Relaxed structures from a DFT study of interstitial H near the interface of Al2O3 on GaN(0001)

They can include metastable forms and reference structures, such as a clean host or a free molecule. Learned potentials proposed many of the starting structures, and made any amorphous part.

A periodic cell (Al52Ga75H5N75O79, charge +1), relaxed in r2SCAN:
286
Lattice="11.4785 0 0 -0.4415 11.47 0 -0.3313 -0.3754 23.6772" pbc="T T T"
N 7.858 5.501 0.041
N 0.793 10.091 0.04
N 8.741 2.46 0.118
N 2.525 4.016 0.074
N 10.952 4.79 0.124
N 6.537 0.177 0.234
N 0.335 1.693 0.195
N 4.742 6.27 0.175
N 6.958 8.558 0.154
N 3.897 9.368 0.19
N 1.679 7.068 0.26
N 10.04 7.837 0.308
N 9.152 10.893 0.293
Ga 5.158 1.489 0.675
Ga 2.156 2.205 0.702
Ga 7.355 3.743 0.68
Ga 2.542 10.635 0.747
Ga 10.475 3.014 0.776
Ga 4.309 4.474 0.758
Ga 1.22 5.249 0.806
Ga 9.573 6.005 0.81
Ga 6.552 6.754 0.777
Ga 3.475 7.578 0.829
Ga 0.339 8.363 0.844
Ga 5.663 9.833 0.827
Ga 10.965 11.343 0.803
Ga 8.297 0.737 0.858
Ga 8.678 9.089 0.896
N 5.184 1.45 2.664
N 2.111 2.212 2.674
N 10.502 2.981 2.728
N 7.394 3.736 2.679
N 4.305 4.497 2.719
N 1.226 5.271 2.749
N 6.529 6.794 2.737
N 2.539 10.631 2.711
N 10.954 11.382 2.745
N 8.287 0.699 2.784
N 9.612 6.02 2.76
N 3.435 7.57 2.764
N 0.353 8.338 2.778
N 8.721 9.098 2.816
N 5.646 9.862 2.764
Ga 3.43 0.945 3.342
Ga 5.639 3.223 3.335
Ga 6.506 0.193 3.367
Ga 0.353 1.705 3.362
Ga 8.726 2.493 3.373
Ga 2.546 3.985 3.365
Ga 10.941 4.757 3.395
Ga 7.839 5.506 3.365
Ga 4.762 6.281 3.362
Ga 1.671 7.05 3.401
Ga 10.057 7.809 3.396
Ga 6.954 8.576 3.409
Ga 3.867 9.366 3.374
Ga 0.795 10.12 3.406
Ga 9.18 10.891 3.403
N 6.518 0.189 5.318
N 3.422 0.944 5.304
N 0.347 1.7 5.324
N 8.741 2.478 5.331
N 5.642 3.232 5.298
N 2.538 3.993 5.329
N 7.85 5.524 5.32
N 4.759 6.298 5.319
N 10.063 7.813 5.349
N 3.866 9.365 5.327
N 10.944 4.757 5.354
N 1.664 7.048 5.354
N 6.968 8.595 5.353
N 0.784 10.112 5.351
N 9.187 10.886 5.352
Ga 5.185 1.454 5.944
Ga 4.315 4.508 5.928
Ga 11.392 -0.078 5.996
Ga 8.29 0.687 5.958
Ga 2.104 2.208 5.974
Ga 10.509 2.969 5.982
Ga 7.406 3.745 5.95
Ga 1.224 5.269 5.997
Ga 9.61 6.032 5.973
Ga 6.532 6.803 5.952
Ga 3.434 7.576 5.953
Ga 0.343 8.329 5.991
Ga 8.747 9.098 5.979
Ga 5.636 9.877 5.957
Ga 2.543 10.637 5.975
N 8.297 0.676 7.912
N 5.173 1.456 7.892
N 2.096 2.211 7.941
N 7.414 3.748 7.903
N 4.314 4.522 7.879
N 9.608 6.03 7.933
N 6.544 6.824 7.9
N 3.431 7.587 7.908
N 0.347 8.322 7.949
N 8.771 9.096 7.935
N 5.637 9.889 7.907
N 2.531 10.637 7.927
N -0.071 -0.089 7.956
N 10.52 2.96 7.952
N 1.216 5.273 7.987
Ga 6.516 0.211 8.543
Ga 8.733 2.458 8.534
Ga 5.636 3.237 8.493
Ga 2.575 3.984 8.539
Ga 4.774 6.313 8.486
Ga 6.982 8.626 8.517
Ga 3.869 9.381 8.536
Ga 3.422 0.938 8.577
Ga 0.351 1.673 8.627
Ga 10.897 4.754 8.581
Ga 7.839 5.535 8.558
Ga 1.683 7.081 8.572
Ga 10.071 7.797 8.599
Ga 0.791 10.089 8.623
Ga 9.196 10.888 8.578
N 5.628 3.255 10.423
N 4.79 6.336 10.416
N 6.495 0.264 10.488
N 3.394 0.94 10.536
N 8.733 2.464 10.472
N 2.593 3.996 10.526
N 7.809 5.54 10.525
N 6.997 8.681 10.455
N 3.862 9.402 10.479
N 9.221 10.899 10.53
N 0.347 1.641 10.632
N 10.874 4.751 10.595
N 1.71 7.055 10.578
N 10.082 7.759 10.564
N 0.804 10.017 10.596
Ga 1.208 5.254 10.917
Ga 7.386 3.725 11.046
Ga 4.394 4.568 11.036
Ga 10.463 2.916 11.131
Ga 6.522 6.891 11.077
Ga 3.511 7.619 11.08
Ga 8.783 9.124 11.097
Ga 5.642 9.946 11.054
Ga 8.279 0.68 11.172
Ga 5.15 1.517 11.151
Ga 2.118 2.217 11.2
Ga 2.539 10.627 11.21
Ga 9.519 6.034 11.282
Ga 0.347 8.239 11.304
Ga -0.508 11.274 11.3
H 8.313 0.643 12.706
O 4.802 1.873 12.94
O 7.283 3.357 12.867
O 4.76 4.752 12.907
O 1.221 5.028 12.88
O 6.61 7.41 12.85
O 3.98 7.585 12.865
O 9.107 8.985 12.931
O 5.378 10.072 12.878
H 2.152 4.787 13.003
O 1.824 2.506 13.056
O 10.351 2.953 13.07
O 9.008 6.13 13.134
O -0.236 10.72 13.101
O 2.562 10.867 13.094
O 0.251 7.825 13.238
Al 5.585 3.259 13.746
Al 8.176 7.697 13.669
Al 0.409 3.511 13.84
Al 5.356 8.476 13.809
Al 8.673 2.876 13.886
Al 4.193 6.144 13.85
Al 4.18 10.959 13.921
Al 10.593 9.225 14.077
Al 0.84 6.457 14.242
Al 1.14 11.169 14.31
Al 2.812 2.399 14.557
O 2.595 6.135 14.63
O -0.347 5.088 14.695
O 8.629 1.312 14.761
Al 9.312 5.707 14.896
O 7 8.656 14.861
O 5.51 0.501 15.049
O 4.124 3.534 15.001
O 4.278 9.467 14.967
O 5.13 6.901 15.09
O 9.649 7.6 15.092
O 0.406 0.835 15.156
O 3.011 0.756 15.241
O 6.645 2.97 15.227
O 8.933 4.001 15.176
O 0.728 9.666 15.237
O 9.472 10.26 15.255
Al 10.141 0.529 15.373
O 1.342 3.178 15.376
Al 7.01 1.176 15.622
O 7.558 5.953 15.723
Al 7.978 9.67 15.963
Al 6.54 7.355 16.152
Al 7.437 4.217 16.3
O 0.809 6.551 16.25
Al 2.57 6.523 16.366
Al 4.48 0.86 16.531
Al -0.087 5.033 16.515
O 7.239 11.102 16.581
Al 0.622 1.995 16.667
Al 4.326 3.949 16.725
Al 4.101 9.194 16.658
O 10.312 1.516 16.825
O 2.618 8.223 16.824
O 9.856 5.818 16.95
Al 1.014 9.132 16.876
Al 9.631 7.592 16.997
O 7.999 8.29 17.086
O 6.139 1.459 17.238
O 3.791 2.375 17.32
O 5.9 4.514 17.368
O 3.189 5.222 17.364
O 5.35 8.09 17.358
O 10.827 8.829 17.436
O 0.085 3.622 17.519
O 3.972 10.769 17.475
O 8.508 3.843 17.766
Al 7.12 0.367 18.105
O 1.477 1.381 18.118
Al 9.507 2.452 18.051
O 1.56 9.861 18.469
Al 9.073 5.36 18.7
O 8.48 1.177 18.776
Al 3.346 2.343 19.037
O 9.678 7.206 18.989
Al 5.065 7.686 19.068
Al 10.269 9.3 19.098
Al 1.527 -0.016 19.208
Al 5.889 4.649 19.203
Al 2.899 5.345 19.348
O 1.603 6.648 19.321
O 8.677 10.112 19.337
O 5.894 10.784 19.27
O -0.637 11.016 19.284
Al 0.314 3.479 19.388
O 2.15 3.688 19.359
O 4.623 6.013 19.378
O 3.727 8.805 19.419
Al 4.078 10.649 19.38
O 10.557 2.206 19.483
O 10.691 4.956 19.486
O 3.387 0.608 19.607
Al 1.92 8.449 19.638
Al 9.864 0.498 19.686
O 4.837 3.269 19.687
O 7.533 5.211 19.701
Al -0.237 6.672 19.843
O 6.494 8.088 19.941
Al 7.114 9.679 19.871
O 0.095 8.503 20.08
O 1.57 -0.288 21.133
O 0.533 3.623 21.309
O 3.013 5.184 21.284
O 3.956 10.614 21.327
O 9.328 0.629 21.415
O 6.734 2.083 21.353
O 3.396 2.3 21.531
O 5.792 4.79 21.528
O 2.025 8.623 21.46
Al 5.25 2.946 21.576
O 8.955 3.858 21.584
O 10.779 6.33 21.577
O 7.243 9.757 21.637
Al 3.151 0.462 21.682
Al 7.597 5.136 21.656
O 8.018 6.924 21.73
O 4.82 7.644 21.738
O 10.021 9.265 21.751
Al 0.465 9.587 21.774
Al 8.348 2.134 21.91
Al 2.231 3.665 21.861
Al 10.601 4.52 21.917
Al 6.625 8.07 21.897
Al 4.46 5.905 21.995
Al 3.647 8.996 22.015
Al 9.619 7.533 22.165
Al 8.761 10.48 22.155
H 6.245 -0.226 22.89
H -0.02 1.298 22.851
H 1.345 6.721 22.918
N 3.088 0.52 23.649
N 5.257 2.872 23.649

A periodic cell (Al52Ga75H5N75O79, charge -1), relaxed in r2SCAN:
286
Lattice="11.4785 0 0 -0.4415 11.47 0 -0.3313 -0.3754 23.6772" pbc="T T T"
N 7.852 5.499 0.042
N 0.789 10.091 0.037
N 8.731 2.461 0.115
N 2.519 4.01 0.068
N 10.945 4.787 0.121
N 6.53 0.175 0.236
N 0.327 1.691 0.192
N 4.741 6.268 0.176
N 6.955 8.558 0.157
N 3.899 9.368 0.189
N 1.676 7.065 0.254
N 10.033 7.838 0.299
N 9.145 10.898 0.282
Ga 5.149 1.488 0.674
Ga 2.151 2.2 0.697
Ga 7.343 3.741 0.681
Ga 2.538 10.63 0.747
Ga 10.466 3.012 0.774
Ga 4.303 4.468 0.75
Ga 1.217 5.243 0.798
Ga 9.566 6.006 0.805
Ga 6.548 6.753 0.779
Ga 3.473 7.577 0.822
Ga 0.333 8.36 0.835
Ga 5.66 9.831 0.834
Ga 10.958 11.339 0.798
Ga 8.289 0.736 0.857
Ga 8.674 9.092 0.89
N 5.172 1.442 2.664
N 2.099 2.202 2.669
N 10.486 2.972 2.723
N 7.382 3.73 2.678
N 4.294 4.49 2.713
N 1.214 5.263 2.74
N 6.518 6.788 2.736
N 2.528 10.622 2.71
N 10.939 11.373 2.74
N 8.273 0.694 2.782
N 9.596 6.016 2.755
N 3.424 7.564 2.757
N 0.34 8.33 2.769
N 8.708 9.093 2.812
N 5.635 9.856 2.769
Ga 3.42 0.936 3.347
Ga 5.625 3.215 3.34
Ga 6.492 0.187 3.379
Ga 0.339 1.697 3.359
Ga 8.709 2.486 3.381
Ga 2.535 3.976 3.363
Ga 10.927 4.75 3.389
Ga 7.825 5.498 3.372
Ga 4.749 6.272 3.364
Ga 1.66 7.044 3.397
Ga 10.044 7.803 3.396
Ga 6.941 8.568 3.417
Ga 3.856 9.357 3.381
Ga 0.782 10.111 3.406
Ga 9.164 10.886 3.406
N 6.496 0.18 5.326
N 3.41 0.929 5.303
N 0.325 1.686 5.312
N 8.714 2.467 5.335
N 5.624 3.22 5.296
N 2.521 3.977 5.316
N 10.921 4.745 5.338
N 7.826 5.509 5.321
N 4.741 6.285 5.313
N 1.647 7.039 5.339
N 10.043 7.802 5.343
N 3.85 9.35 5.329
N 0.766 10.099 5.346
N 6.945 8.583 5.356
N 9.162 10.877 5.35
Ga 4.298 4.495 5.936
Ga 11.37 -0.092 5.995
Ga 8.266 0.677 5.979
Ga 5.168 1.449 5.968
Ga 2.084 2.191 5.972
Ga 10.486 2.958 5.981
Ga 7.379 3.733 5.979
Ga 1.204 5.256 5.988
Ga 9.588 6.017 5.977
Ga 6.509 6.789 5.97
Ga 3.415 7.559 5.965
Ga 0.326 8.313 5.996
Ga 8.724 9.085 5.987
Ga 5.615 9.868 5.978
Ga 2.526 10.622 5.982
N -0.102 -0.113 7.943
N 8.264 0.66 7.928
N 5.153 1.457 7.913
N 2.07 2.177 7.92
N 10.488 2.942 7.933
N 7.375 3.731 7.928
N 4.29 4.506 7.868
N 1.19 5.254 7.944
N 9.578 6.011 7.921
N 6.517 6.805 7.908
N 3.406 7.562 7.907
N 0.324 8.3 7.945
N 8.739 9.081 7.93
N 5.61 9.883 7.921
N 2.51 10.615 7.926
Ga 2.546 3.966 8.53
Ga 4.745 6.284 8.524
Ga 6.95 8.608 8.539
Ga 6.482 0.208 8.589
Ga 3.403 0.918 8.584
Ga 0.316 1.655 8.615
Ga 8.708 2.445 8.558
Ga 5.588 3.245 8.57
Ga 10.883 4.739 8.58
Ga 7.816 5.52 8.588
Ga 1.658 7.041 8.589
Ga 10.04 7.777 8.595
Ga 3.842 9.35 8.555
Ga 0.766 10.072 8.62
Ga 9.168 10.869 8.591
N 2.555 3.934 10.444
N 4.765 6.322 10.428
N 6.446 0.272 10.542
N 3.377 0.904 10.539
N 8.709 2.443 10.487
N 5.559 3.287 10.499
N 10.851 4.73 10.537
N 7.793 5.521 10.549
N 10.042 7.743 10.544
N 6.96 8.664 10.462
N 3.832 9.369 10.485
N 9.191 10.874 10.531
N 0.298 1.609 10.6
N 1.677 7.013 10.566
N 0.776 10.006 10.582
Ga 1.226 5.184 11.015
Ga 2.078 2.197 11.121
Ga 10.451 2.921 11.135
Ga 7.348 3.71 11.088
Ga 6.481 6.849 11.12
Ga 3.474 7.576 11.117
Ga 8.745 9.1 11.107
Ga 5.605 9.926 11.087
Ga 8.256 0.665 11.205
Ga 5.084 1.557 11.204
Ga 2.518 10.591 11.211
Ga 4.287 4.63 11.27
Ga 9.524 6.004 11.281
Ga 0.317 8.216 11.253
Ga -0.536 11.256 11.307
H 3.148 5.291 12.44
H 8.339 0.534 12.733
O 0.89 4.975 12.814
O 6.613 7.46 12.847
O 7.39 3.181 12.874
O 3.945 7.585 12.893
O 9.088 8.98 12.936
O 5.327 10.052 12.898
O 4.646 2.088 13.009
O 1.852 2.4 12.96
O 5.33 4.907 12.961
O 10.433 2.924 13.093
O 9.04 6.14 13.145
O 0.212 7.839 13.15
O -0.248 10.716 13.112
O 2.551 10.81 13.089
Al 0.576 3.481 13.749
Al 8.156 7.692 13.683
Al 5.725 3.37 13.763
Al 4.076 6.002 13.773
Al 5.294 8.417 13.817
Al 8.801 2.869 13.907
Al 0.838 6.349 13.904
Al 4.145 10.925 13.98
Al 10.583 9.2 14.079
Al 3.053 2.371 14.301
Al 1.148 11.095 14.321
O 2.437 6.207 14.685
O 8.705 1.324 14.797
O 4.151 3.715 14.921
O -0.275 5.315 14.906
Al 9.377 5.748 14.912
O 6.961 8.637 14.879
O 5.597 0.515 14.983
O 4.284 9.469 15.002
O 3.158 0.725 15.144
O 5.033 6.859 15.07
O 9.615 7.647 15.115
O 0.491 0.744 15.233
O 8.978 4.042 15.169
O 0.709 9.556 15.228
O 9.459 10.264 15.248
O 6.678 2.988 15.267
O 1.478 3.101 15.264
Al 10.213 0.514 15.406
Al 7.071 1.19 15.607
O 7.553 5.973 15.696
Al 7.964 9.656 15.949
Al 6.462 7.318 16.109
Al 7.473 4.253 16.289
Al 2.528 6.561 16.397
Al 4.546 0.878 16.48
Al 0.73 2.062 16.594
O 7.262 11.103 16.58
Al 4.327 4.02 16.66
Al -0.073 5.236 16.673
Al 4.119 9.215 16.683
O 10.401 1.593 16.799
O 0.804 6.756 16.816
O 2.688 8.245 16.841
Al 0.958 8.876 16.857
O 9.776 5.876 17.019
Al 9.57 7.646 17.025
O 7.951 8.318 17.122
O 6.174 1.461 17.222
O 3.84 2.41 17.231
O 5.908 4.553 17.353
O 3.193 5.248 17.381
O 5.353 8.086 17.367
O 10.732 8.907 17.446
O 0.196 3.705 17.485
O 4.016 10.805 17.479
O 8.518 3.857 17.773
Al 9.533 2.472 18.014
Al 7.148 0.369 18.09
O 1.569 1.431 18.11
O 1.541 9.808 18.444
O 8.518 1.187 18.739
Al 9.063 5.394 18.719
Al 3.288 2.321 18.913
Al 1.559 -0.037 19.149
O 9.672 7.245 19.071
Al 5.074 7.689 19.066
Al 10.281 9.332 19.115
Al 5.88 4.639 19.173
O 5.927 10.805 19.278
O -0.615 11.058 19.27
Al 0.337 3.515 19.352
O 2.167 3.692 19.376
Al 2.918 5.348 19.351
O 4.638 6.02 19.403
O 1.645 6.656 19.45
O 3.756 8.832 19.444
O 8.701 10.15 19.398
Al 4.111 10.672 19.375
O 10.581 2.243 19.452
O 10.707 4.984 19.47
O 3.403 0.61 19.595
Al 1.943 8.462 19.647
Al 9.89 0.534 19.68
O 4.818 3.263 19.661
O 7.52 5.21 19.709
Al -0.215 6.696 19.856
Al 7.13 9.681 19.869
O 6.499 8.096 19.951
O 0.108 8.53 20.103
O 1.584 -0.287 21.12
O 6.731 2.087 21.343
O 0.535 3.633 21.302
O 3.034 5.164 21.302
O 3.981 10.636 21.337
O 9.341 0.657 21.411
Al 5.233 2.941 21.537
O 5.791 4.775 21.541
O 2.042 8.647 21.474
O 3.409 2.291 21.563
O 8.955 3.863 21.58
Al 7.587 5.134 21.65
O 10.783 6.33 21.587
O 7.24 9.764 21.643
Al 3.156 0.466 21.67
O 8.012 6.922 21.737
Al 2.237 3.654 21.845
O 4.827 7.645 21.75
O 10.021 9.274 21.76
Al 0.477 9.594 21.764
Al 8.342 2.144 21.908
Al 10.606 4.522 21.912
Al 6.626 8.075 21.896
Al 4.468 5.901 21.993
Al 3.664 9.011 22.011
Al 8.763 10.494 22.137
Al 9.616 7.538 22.151
H -0.028 1.297 22.847
H 6.234 -0.232 22.892
H 1.344 6.718 22.911
N 3.082 0.513 23.65
N 5.254 2.866 23.652

A periodic cell (Al52Ga75H5N75O79, net moment 1 μB), relaxed in r2SCAN:
286
Lattice="11.4785 0 0 -0.4415 11.47 0 -0.3313 -0.3754 23.6772" pbc="T T T"
N 7.858 5.502 0.032
N 0.792 10.091 0.031
N 8.736 2.462 0.106
N 2.522 4.012 0.087
N 10.95 4.793 0.129
N 6.957 8.557 0.149
N 6.536 0.177 0.228
N 0.333 1.693 0.187
N 4.745 6.27 0.167
N 1.681 7.066 0.25
N 3.902 9.368 0.196
N 10.042 7.838 0.29
N 9.153 10.891 0.289
Ga 5.158 1.49 0.676
Ga 2.153 2.198 0.709
Ga 7.352 3.743 0.677
Ga 10.47 3.013 0.772
Ga 4.31 4.473 0.759
Ga 1.22 5.25 0.811
Ga 9.57 6.01 0.81
Ga 6.552 6.753 0.778
Ga 3.476 7.575 0.826
Ga 0.34 8.362 0.837
Ga 5.668 9.834 0.833
Ga 2.54 10.633 0.75
Ga 10.965 11.343 0.801
Ga 8.297 0.737 0.853
Ga 8.68 9.086 0.891
N 5.181 1.45 2.661
N 2.108 2.209 2.674
N 10.497 2.979 2.719
N 7.39 3.736 2.672
N 4.304 4.497 2.714
N 1.223 5.271 2.747
N 6.526 6.792 2.732
N 2.536 10.63 2.709
N 10.951 11.381 2.739
N 8.284 0.699 2.777
N 9.606 6.022 2.755
N 3.433 7.568 2.758
N 0.35 8.337 2.768
N 8.719 9.096 2.809
N 5.646 9.861 2.765
Ga 3.429 0.944 3.346
Ga 5.636 3.222 3.338
Ga 6.504 0.193 3.37
Ga 0.349 1.704 3.361
Ga 8.722 2.493 3.372
Ga 2.545 3.983 3.365
Ga 10.937 4.755 3.391
Ga 7.835 5.504 3.366
Ga 4.759 6.279 3.365
Ga 1.668 7.051 3.4
Ga 10.055 7.809 3.395
Ga 6.953 8.573 3.409
Ga 3.864 9.363 3.374
Ga 0.791 10.119 3.406
Ga 9.176 10.89 3.399
N 6.514 0.187 5.319
N 3.42 0.941 5.306
N 0.342 1.699 5.318
N 8.735 2.478 5.327
N 5.638 3.23 5.299
N 2.537 3.99 5.323
N 10.937 4.754 5.344
N 7.842 5.521 5.318
N 4.754 6.294 5.318
N 1.659 7.048 5.346
N 10.057 7.812 5.344
N 3.861 9.36 5.325
N 0.779 10.111 5.349
N 9.181 10.885 5.346
N 6.963 8.59 5.351
Ga 4.31 4.505 5.933
Ga 11.386 -0.077 5.992
Ga 8.287 0.688 5.957
Ga 5.181 1.453 5.95
Ga 2.098 2.207 5.972
Ga 10.503 2.968 5.981
Ga 7.401 3.742 5.957
Ga 1.219 5.265 5.989
Ga 9.605 6.028 5.969
Ga 6.525 6.799 5.957
Ga 3.427 7.572 5.956
Ga 0.339 8.326 5.989
Ga 8.741 9.097 5.976
Ga 5.629 9.872 5.954
Ga 2.54 10.634 5.975
N 8.293 0.677 7.912
N 5.171 1.456 7.904
N 2.089 2.208 7.937
N 10.511 2.957 7.947
N 7.405 3.745 7.913
N 4.307 4.518 7.885
N 9.599 6.026 7.923
N 6.533 6.82 7.907
N 3.421 7.58 7.91
N 0.339 8.319 7.946
N 8.758 9.098 7.93
N 5.625 9.883 7.902
N 2.527 10.635 7.93
N -0.079 -0.086 7.952
N 1.21 5.266 7.965
Ga 6.516 0.199 8.531
Ga 8.731 2.457 8.542
Ga 5.628 3.241 8.506
Ga 2.56 3.984 8.545
Ga 4.761 6.308 8.495
Ga 6.971 8.625 8.514
Ga 3.86 9.371 8.536
Ga 3.411 0.941 8.575
Ga 0.345 1.678 8.63
Ga 10.898 4.754 8.578
Ga 7.836 5.533 8.559
Ga 1.669 7.062 8.573
Ga 10.058 7.793 8.584
Ga 0.781 10.09 8.607
Ga 9.191 10.888 8.574
N 4.774 6.331 10.433
N 6.502 0.241 10.479
N 3.396 0.944 10.546
N 8.73 2.459 10.487
N 5.62 3.258 10.456
N 2.59 3.981 10.516
N 7.803 5.539 10.531
N 10.059 7.76 10.547
N 6.978 8.682 10.455
N 3.851 9.389 10.486
N 9.216 10.897 10.527
N 0.344 1.645 10.644
N 10.866 4.751 10.56
N 1.69 7.039 10.57
N 0.79 10.028 10.581
Ga 1.212 5.225 10.999
Ga 5.169 1.502 11.084
Ga 10.466 2.937 11.136
Ga 7.388 3.727 11.059
Ga 4.359 4.569 11.066
Ga 6.512 6.886 11.061
Ga 3.476 7.603 11.079
Ga 8.768 9.122 11.081
Ga 5.624 9.938 11.072
Ga 8.282 0.673 11.173
Ga 2.11 2.228 11.22
Ga 0.329 8.245 11.246
Ga 2.523 10.621 11.185
Ga 9.527 6.025 11.272
Ga -0.517 11.284 11.295
H 8.281 0.618 12.709
O 1.088 5.046 12.838
O 6.579 7.438 12.831
O 7.289 3.349 12.888
O 4.741 4.722 12.939
O 3.879 7.555 12.9
O 9.064 8.99 12.923
O 5.28 10.097 12.909
O 4.959 1.668 12.98
O 1.85 2.49 13.09
O 10.38 3.002 13.088
O 9.003 6.145 13.137
O -0.255 10.73 13.11
O 2.554 10.904 13.072
O 0.219 7.882 13.186
Al 4.645 -0.076 13.712
Al 8.143 7.696 13.662
Al 5.603 3.242 13.755
Al 0.471 3.623 13.787
Al 5.319 8.445 13.761
Al 8.717 2.89 13.883
Al 4.039 6.086 13.904
Al 0.82 6.391 13.937
Al 10.557 9.22 14.045
Al 1.137 11.174 14.284
Al 2.74 2.462 14.64
H 3.197 9.049 14.631
O 8.66 1.325 14.763
O -0.32 5.245 14.813
O 2.427 6.223 14.754
Al 9.307 5.741 14.908
O 6.915 8.688 14.866
O 4.118 3.546 15.005
O 5.075 6.908 15.043
O 4.039 9.394 14.973
O 5.592 0.354 15.119
O 9.613 7.635 15.097
O 0.437 0.805 15.194
O 3.106 0.798 15.177
O 6.635 2.943 15.247
O 8.951 4.017 15.178
O 0.789 9.662 15.234
O 9.458 10.245 15.225
Al 10.154 0.502 15.371
O 1.28 3.2 15.411
Al 7.055 1.159 15.647
O 7.498 5.942 15.646
Al 7.967 9.658 15.961
Al 6.493 7.336 16.117
Al 7.452 4.216 16.297
Al 4.521 0.839 16.531
Al 2.397 6.464 16.516
Al -0.193 5.028 16.617
O 7.306 11.115 16.618
Al 0.581 1.966 16.677
Al 4.358 3.947 16.738
Al 4.031 9.153 16.766
O 10.306 1.406 16.866
O 9.707 5.825 16.947
O 0.733 6.433 16.916
O 2.552 8.2 16.851
Al 0.969 9.148 16.902
Al 9.614 7.609 17.021
O 7.958 8.268 17.071
O 6.156 1.444 17.253
O 3.808 2.36 17.295
O 5.322 8.066 17.35
O 5.925 4.517 17.377
O 3.241 5.203 17.399
O 10.766 8.908 17.421
O -0.088 3.529 17.53
O 3.97 10.76 17.482
O 8.5 3.817 17.774
Al 9.582 2.475 18.048
Al 7.167 0.389 18.132
O 1.499 1.38 18.111
O 1.558 9.87 18.476
Al 9.05 5.365 18.694
O 8.5 1.225 18.806
Al 3.308 2.333 18.997
O 9.695 7.237 18.985
Al 5.075 7.677 19.078
Al 10.259 9.302 19.118
Al 1.526 -0.014 19.22
Al 5.893 4.643 19.215
O 2.12 3.685 19.324
O 8.67 10.13 19.333
O 5.905 10.801 19.273
O -0.634 11.015 19.313
Al 0.301 3.487 19.414
O 10.697 4.973 19.44
Al 2.926 5.32 19.379
O 4.643 6.014 19.407
O 3.744 8.821 19.382
Al 4.094 10.667 19.396
O 10.585 2.192 19.53
O 1.678 6.646 19.454
O 3.392 0.611 19.604
Al 9.868 0.507 19.697
O 4.8 3.281 19.672
O 7.534 5.219 19.703
Al 1.94 8.449 19.65
Al -0.198 6.672 19.811
O 6.505 8.095 19.933
Al 7.115 9.688 19.874
O 0.115 8.503 20.066
O 1.576 -0.275 21.137
O 6.728 2.094 21.332
O 0.537 3.654 21.314
O 3.046 5.135 21.296
O 3.968 10.619 21.326
O 9.32 0.627 21.421
O 3.388 2.295 21.539
O 5.802 4.782 21.517
O 2.041 8.658 21.462
Al 5.237 2.946 21.571
O 8.962 3.863 21.576
O 10.779 6.326 21.551
O 7.243 9.758 21.638
Al 3.154 0.465 21.691
Al 7.602 5.137 21.66
O 8.02 6.927 21.722
O 4.821 7.649 21.726
O 10.022 9.267 21.725
Al 0.472 9.597 21.77
Al 8.342 2.136 21.898
Al 2.23 3.654 21.889
Al 10.601 4.531 21.934
Al 6.629 8.071 21.898
Al 4.473 5.901 21.989
Al 3.658 9.006 22.032
Al 9.626 7.531 22.146
Al 8.763 10.479 22.154
H -0.02 1.296 22.843
H 6.242 -0.228 22.885
H 1.346 6.715 22.907
N 3.089 0.516 23.649
N 5.255 2.872 23.639
